Relaxed structures: amorphous Ta59Lu22Si19 oxide

A learned potential made each cell by melting and quenching, and DFT then relaxed it at 0 K.

A cell of the glass, with its volume free (Lu7O70Si6Ta19), relaxed in r2SCAN+rVV10:
102
Lattice="11.2368 0 0 0 11.2368 0 0 0 11.2368" pbc="T T T"
Lu 6.152 1.916 0.087
O 0.586 5.606 0.361
Ta 7.5 4.985 0.565
O 0.925 0.585 0.722
O 7.151 0.095 0.871
O 7.867 3.16 0.947
O 0.547 9.083 1.032
O 3.909 1.82 1.084
Lu 2.274 6.825 1.074
O 3.64 8.687 1.098
O 9.103 5.614 1.163
Si 0.216 1.917 1.293
Ta 7.424 9.558 1.269
O 6.306 5.938 1.687
O 10.013 1.818 2.015
O 1.011 2.996 2.146
Lu 10.363 4.206 2.114
O 5.858 9.003 2.3
O 5.974 2 2.403
O 8.139 7.959 2.448
O 2.614 5.306 2.472
Si 4.464 1.48 2.562
Si 0.958 9.285 2.616
Lu 8.017 1.426 2.71
O 2.107 10.433 2.76
O 1.934 8.012 2.95
Ta 3.746 9.394 2.936
O 8.354 10.38 2.896
O 4.536 11.084 2.882
Ta 6.449 7.165 3.097
O 10.867 9.486 3.504
O 0.159 5.368 3.644
O 4.504 7.436 3.579
O 3.632 2.056 3.818
Si 1.744 5.011 3.761
O 9.076 4.221 3.868
Ta 9.096 8.914 4.02
O 9.753 7.147 4.209
O 6.775 5.91 4.396
O 7.654 1.811 4.71
O 1.701 3.646 4.66
O 7.203 8.309 4.759
Si 2.59 2.329 4.995
Ta 9.74 5.457 5.017
O 2.348 5.97 5.014
O 3.33 9.24 4.978
Ta 3.729 7.281 5.388
O 1.703 1.158 5.605
O 9.217 9.218 5.896
O 5.015 6.069 6.061
Ta 6.721 7.035 6.173
O 5.195 8.499 6.226
Si 7.603 2.12 6.25
O 3.421 3.077 6.251
O 8.461 6.186 6.308
O 11.004 4.793 6.37
O 8.673 3.337 6.69
O 4.625 0.448 6.841
O 6.188 2.588 6.948
Ta 4.034 9.927 6.926
Lu 2.155 4.843 7.004
O 0.223 7.891 7.019
O 8.083 0.784 7.053
O 2.871 7.208 7.171
Lu 1.059 0.589 7.541
O 2.229 9.805 7.467
Ta 9.944 8.86 7.611
Ta 4.454 2.271 7.711
Ta 10.224 3.616 7.776
O 10.518 10.624 7.762
O 6.756 7.492 8.018
O 2.797 1.525 8.345
O 10.268 1.784 8.282
O 0.913 3.522 8.26
O 3.998 4.399 8.272
Ta 1.564 7.848 8.46
O 4.659 9.415 8.606
O 9.33 7.386 8.739
O 8.288 9.725 8.673
Ta 8.79 0.4 8.77
O 1.336 6.009 8.938
O 10.011 4.568 9.353
O 0.084 8.809 9.425
O 4.731 2.335 9.636
Ta 7.772 7.869 9.644
O 1.421 11.1 9.649
O 7.547 1.335 9.689
O 2.621 8.386 9.971
Ta 0.59 4.406 10.203
Ta 4.122 4.45 10.159
O 7.453 6.113 10.243
O 2.423 3.63 10.539
Ta 4.327 9.208 10.519
O 9.865 11.163 10.461
Lu 2.755 1.343 10.572
Ta 0.193 10.275 10.746
O 3.761 6.106 10.837
O 6.168 8.746 10.841
O 4.238 10.978 10.778
O 5.769 4.122 11.002
O 11.143 2.89 11.131
O 8.604 8.768 11.215

A cell of the glass, with its volume free (Lu7O70Si6Ta19), relaxed in r2SCAN+rVV10:
102
Lattice="11.4108 0 0 0 11.4108 0 0 0 11.4108" pbc="T T T"
O 5.46 1.664 0.22
O 5.553 7.235 0.241
Ta 8.652 10.932 0.19
Ta 3.672 7.738 0.254
Lu 7.606 7.797 0.309
Ta 3.398 1.972 0.409
O 1.093 5.688 0.39
Lu 0.391 9.269 0.618
O 8.266 1.375 0.715
Lu 5.425 5.116 0.739
O 10.381 10.972 1.073
Ta 9.574 3.335 1.308
O 10.847 7.554 1.329
O 2.453 8.612 1.549
O 7.404 5.988 1.638
Si 0.093 6.122 1.608
Ta 6.596 2.058 1.659
O 10.428 4.914 1.842
O 3.761 6.247 1.772
O 7.903 10.32 1.881
O 10.758 2.018 2.03
O 5.512 3.48 2.139
O 3.219 1.679 2.201
O 8.054 3.309 2.33
O 1.167 10.572 2.434
O 6.711 8.19 2.707
Ta 11.082 0.341 2.896
O 6.267 0.741 2.949
O 4.557 10.308 2.898
O 0.945 6.182 2.981
Si 6.985 6.611 3.07
Ta 6.49 10.085 3.116
Ta 2.735 9.477 3.245
Si 4.009 6.409 3.383
O 5.571 5.979 3.619
O 3.803 7.964 3.733
Lu 4.245 1.05 4.007
O 9.77 11.189 3.994
O 3.028 5.532 4.337
O 8.056 6.443 4.276
O 1.371 8.774 4.339
O 0.676 1.131 4.363
Si 1.395 5.565 4.38
O 0.802 4.077 4.618
O 7.066 10.103 4.815
O 2.986 10.787 4.786
O 3.155 2.499 5.125
O 10.087 8.676 5.259
Ta 1.397 2.491 5.432
O 5.726 1.529 5.47
O 0.781 6.434 5.607
O 7.214 3.875 5.779
Ta 0.321 8.258 5.841
Ta 7.561 5.71 5.99
Lu 8.906 10.354 6.018
Si 3.094 10.183 6.326
O 4.012 8.898 6.454
O 6.089 6.524 6.627
Ta 6.803 2.241 6.727
O 1.549 9.665 6.798
O 7.825 0.659 7.044
O 3.505 0.148 7.09
O 10.327 0.274 7.11
O 1.134 2.544 7.255
O 8.771 5.756 7.35
O 11.188 8.256 7.696
Lu 4.488 7.349 7.827
O 8.421 2.907 8.049
O 8.804 9.14 7.977
O 4.201 5.11 8.128
O 5.705 2.614 8.174
Ta 9.367 1.222 8.347
O 2.16 7.177 8.319
Ta 1.413 8.889 8.781
O 3.031 9.799 8.936
Ta 3.507 0.289 9.028
O 1.522 0.524 9.063
O 3.379 2.277 9.117
O 5.73 8.447 9.093
O 1.458 4.357 9.227
O 10.71 2.216 9.315
Ta 1.163 2.368 9.279
Ta 4.701 3.831 9.267
Lu 8.353 4.791 9.319
Ta 9.761 8.256 9.254
O 5.315 11.121 9.311
O 11.158 6.746 9.619
O 8.83 0.151 9.782
O 11.329 9.545 9.807
Ta 1.471 6.049 9.95
O 8.491 6.911 9.95
O 6.306 4.593 10.087
Si 5.618 9.708 10.066
O 3.457 6.317 10.415
O 1.845 8.175 10.647
O 3.249 0.307 11.02
O 9.214 3.811 10.98
O 9.315 9.095 11.023
O 6.938 9.894 11.019
O 3.984 3.79 11.123
O 4.392 9.395 11.142
O 1.609 2.412 11.162

A cell of the glass, with its volume free (Lu7O70Si6Ta19), relaxed in r2SCAN+rVV10:
102
Lattice="11.2526 0 0 0 11.2526 0 0 0 11.2526" pbc="T T T"
O 10.304 11.092 0.003
Lu 4.335 7.902 0.183
O 7.673 0.63 0.354
O 8.072 6.567 0.358
O 0.574 8.757 0.439
O 2.718 0.688 0.539
O 8.832 3.692 0.499
O 4.723 10.447 0.663
O 4.69 4.072 0.989
O 7.959 9.459 1.012
O 0.587 2.297 1.601
O 6.716 2.637 1.687
Ta 7.68 7.669 1.738
Si 8.187 3.232 1.886
O 5.822 8.348 1.855
Lu 9.227 11.072 1.913
O 3.756 6.807 2.04
Si 0.984 9.039 1.969
O 2.432 9.722 2.047
Si 5.256 3.117 2.168
Ta 3.521 0.109 2.279
O 4.34 1.824 2.294
O 9.183 2.016 2.442
O 10.906 9.795 2.641
O 6.739 6.401 2.93
O 9.109 7.723 3.013
O 0.907 7.805 3.037
Ta 10.947 2.525 3.14
O 8.128 4.238 3.181
O 11.156 4.504 3.235
O 4.979 10.558 3.226
Ta 4.92 7.356 3.324
O 5.4 3.971 3.525
O 7.927 10.395 3.475
O 2.454 0.65 3.733
O 11.152 0.813 3.868
Ta 10.554 8.308 4.026
Ta 6.8 4.955 4.417
Ta 6.399 10.459 4.464
O 6.411 1.234 4.588
O 3.813 8.131 4.617
O 6.296 8.558 4.827
O 5.368 6.201 4.946
O 10.938 6.704 4.948
O 0.764 2.903 4.957
Ta 0.502 4.967 4.952
Ta 1.347 0.896 5.302
O 9.014 2.34 5.407
O 10.189 9.57 5.411
O 2.25 5.403 5.521
O 8.098 5.987 5.58
O 6.734 3.745 5.912
O 1.932 10.419 5.926
Ta 7.328 1.933 6.046
O 4.763 10.259 5.992
O 7.516 10.953 6.209
Ta 4.914 7.821 6.292
O 2.685 1.676 6.429
O 10.566 4.558 6.364
O 11.017 0.665 6.493
Si 3.276 10.078 6.729
Ta 9.432 10.632 6.872
Si 2.85 5.478 7.072
O 3.312 8.518 7.124
Ta 9.061 5.716 7.15
O 4.275 6.214 7.157
O 5.611 1.632 7.304
Lu 10.304 2.592 7.319
O 3.043 3.945 7.535
O 10.459 6.896 7.514
O 8.665 8.99 7.465
O 8.564 1.257 7.692
O 6.107 8.505 7.671
Ta 3.861 2.268 7.902
Lu 5.911 10.77 7.866
O 1.681 6.09 7.993
O 3.637 10.945 8.076
O 8.909 4.162 8.228
O 10.192 10.678 8.623
O 8.006 6.483 8.66
Si 0.386 6.775 8.679
O 0.699 8.322 9.019
Ta 7.815 8.371 9.071
O 4.841 3.396 9.265
O 2.881 1.64 9.353
O 10.691 2.265 9.43
O 7.532 10.461 9.387
O 5.303 0.21 9.843
O 10.998 5.888 9.85
Lu 9.053 0.942 9.871
O 1.345 10.964 9.88
O 9.387 8.584 10.013
Ta 11.205 9.691 10.113
O 3.242 9.158 10.175
Ta 3.38 10.971 10.209
Lu 9.109 5.167 10.289
O 4.115 6.171 10.288
O 6.308 8.563 10.432
Ta 3.905 4.373 10.567
Lu 1.128 1.98 10.748
O 2.156 3.873 10.688
Ta 6.527 10.468 11.141

A cell of the glass, with its volume free (Lu7O70Si6Ta19), relaxed in r2SCAN+rVV10:
102
Lattice="11.1043 0 0 0 11.1043 0 0 0 11.1043" pbc="T T T"
O 5.751 1.322 0.199
O 2.802 1.249 0.308
O 10.692 1.275 0.289
O 4.335 3.683 0.425
O 3.136 9.667 0.396
Ta 1.643 10.768 0.363
O 2.625 6.947 0.586
Lu 7.45 8.59 0.619
O 1.965 4.254 0.669
Lu 9.173 5.525 0.77
O 0.513 9.134 0.917
O 5.197 7.233 0.988
Ta 8.999 0.667 1.209
Ta 4.286 2.059 1.156
O 7.848 2.244 1.476
O 0.14 6.156 1.539
O 9.193 7.654 1.547
O 6.912 5.447 1.901
Ta 2.048 5.675 2.004
O 7.747 10.501 1.962
O 1.201 0.202 2.162
Ta 10.956 7.998 2.167
O 5.525 2.7 2.644
O 9.505 4.11 2.562
O 3.871 5.72 2.627
O 9.969 1.115 2.711
O 6.781 8.305 2.717
Ta 5.54 6.696 2.836
O 3.402 1.354 2.997
O 1.654 7.411 3.221
O 1.387 4.452 3.325
Lu 7.324 3.827 3.375
Si 1.932 0.727 3.471
Ta 10.289 2.798 3.676
O 10.917 9.039 3.739
Ta 7.087 9.987 3.785
O 5.902 0.311 4.041
O 4.676 7.96 4.066
O 1.061 1.9 4.221
O 2.269 10.467 4.342
Ta 4.856 2.02 4.401
O 6.069 5.556 4.382
O 8.746 2.491 4.5
O 3.6 3.507 4.579
O 8.658 10.39 4.565
Ta 1.729 8.702 4.737
O 10.04 6.734 4.779
O 6.169 3.105 5.249
Ta 1.873 3.946 5.199
O 10.854 3.961 5.268
O 6.951 8.628 5.28
O 8.023 4.766 5.681
Lu 9.519 8.735 5.665
O 4.061 1.289 5.908
Ta 5.157 8.283 5.902
Ta 9.713 5.413 6.013
O 2.094 5.544 5.999
O 2.985 8.133 6.066
O 0.499 8.904 6.088
O 4.751 10.029 6.245
Ta 6.027 4.876 6.27
O 4.858 6.415 6.5
O 2.152 2.995 6.885
O 8.928 7.028 7.085
O 4.672 3.946 7.253
O 2.086 10.774 7.332
Ta 3.787 0.199 7.462
O 10.403 4.889 7.763
Lu 2.99 6.528 7.815
O 6.166 8.233 7.847
O 9.795 9.658 7.826
Si 3.384 3.2 7.917
O 6.9 5.501 7.901
O 0.746 7.071 7.967
Lu 0.929 9.256 8.226
O 9.779 1.209 8.456
O 7.078 10.859 8.498
O 3.823 1.81 8.578
Ta 7.821 7 8.687
O 4.672 10.268 8.737
Si 10.921 6.055 8.779
Si 6.134 9.523 8.945
O 2.932 4.361 9.04
O 2.743 8.305 9.113
Ta 8.875 10.697 9.073
O 7.844 8.821 9.418
O 4.477 6.51 9.578
O 9.638 6.663 9.57
O 1.048 2.83 9.662
O 0.799 10.67 9.826
Ta 10.363 2.328 9.889
O 0.786 5.465 9.922
Si 1.739 4.205 10.183
O 8.275 1.36 10.411
O 6.871 3.672 10.428
O 9.637 3.87 10.53
O 7.445 6.509 10.543
O 5.675 9.026 10.471
Ta 3.826 7.997 10.675
Lu 5.646 5.309 10.954
O 9.125 10.231 10.959
Si 7.078 2.273 11.084

A cell of the glass, with its volume free (Lu7O70Si6Ta19), relaxed in r2SCAN+rVV10:
102
Lattice="11.0478 0 0 0 11.0478 0 0 0 11.0478" pbc="T T T"
O 0.121 7.734 0.037
O 9.22 9.91 0.181
Ta 1.67 1.613 0.305
O 6.041 0.432 0.392
O 5.903 4.305 0.504
O 8.455 3.577 0.645
O 0.262 2.88 0.877
O 10.662 5.258 0.981
O 8.726 7.386 1.282
O 3.701 9.784 1.255
O 6.769 9.18 1.379
Ta 3.672 4.526 1.499
Si 7.21 4.055 1.588
Si 6.544 10.776 1.691
Ta 10.777 7.187 1.844
O 4.322 2.794 1.929
O 1.969 0.992 1.974
O 1.98 4.533 2.21
O 7.874 0.331 2.365
O 7.365 5.362 2.445
O 1.504 7.345 2.364
O 6.942 2.756 2.563
O 4.459 5.823 2.563
Ta 0.055 4.209 2.654
Lu 6.656 7.303 2.711
Si 4.115 9.893 2.803
O 5.333 11.035 2.864
O 9.649 3.031 2.987
O 10.281 8.684 3.001
O 4.801 8.48 3.167
O 10.535 5.827 3.339
O 10.104 0.381 3.494
Ta 8.495 1.639 3.636
Lu 3.185 7.191 3.653
Lu 5.085 2.243 3.826
O 2.845 10.048 3.758
Lu 1.283 0.457 3.864
O 7.96 8.465 4.192
O 0.957 3.685 4.38
Ta 9.553 9.732 4.392
O 6.938 1.996 4.855
O 3.795 3.72 4.865
O 5.946 6.887 4.868
O 8.076 10.999 4.955
O 0.369 10.079 5.089
O 4.685 0.616 5.373
O 2.266 1.611 5.401
O 9.496 2.078 5.36
O 3.102 6.465 5.6
Ta 2.221 3.532 5.742
Ta 7.154 7.78 5.829
Ta 6.575 0.573 6.188
O 8.32 6.395 6.291
O 9.604 9.06 6.283
O 6.558 9.663 6.46
O 1.41 8.24 6.746
Ta 3.514 0.907 6.939
O 5.549 2.293 6.958
O 0.111 3.424 7.027
Ta 0.291 9.708 6.994
Ta 9.628 2.231 7.16
O 1.874 5.059 7.223
Ta 2.926 7.166 7.315
O 4.166 8.514 7.34
O 2.128 10.788 7.26
O 8.386 3.713 7.422
O 10.434 0.449 7.519
O 7.822 1.23 7.49
O 2.894 2.631 7.569
O 10.38 5.996 7.632
O 5.075 0.05 7.845
O 6.7 7.593 7.825
Si 0.353 4.817 7.877
Ta 6.681 3.118 8.238
Ta 8.506 6.224 8.222
Ta 5.78 9.283 8.376
O 4.211 6.094 8.507
O 6.844 5.142 8.681
O 11.046 9.223 8.884
O 1.755 7.091 9.009
Lu 2.877 4.337 9.137
O 4.957 3.68 9.194
O 9.757 2.351 9.387
O 0.639 4.344 9.415
O 8.811 7.648 9.372
O 7.276 9.742 9.402
Lu 9.69 0.113 9.602
O 6.947 2.172 9.736
O 9.146 5.099 9.652
Si 0.99 8.263 9.841
O 4.622 9.323 9.875
Ta 5.453 5.675 9.964
O 0.516 0.59 10.395
O 2.083 9.316 10.368
O 3.329 0.607 10.499
Ta 10.007 3.821 10.646
O 6.354 7.096 10.694
Si 3.459 10.024 10.746
Lu 5.051 2.123 10.877
O 2.868 3.111 10.902
O 3.701 5.546 10.898
Ta 8.077 8.523 10.976
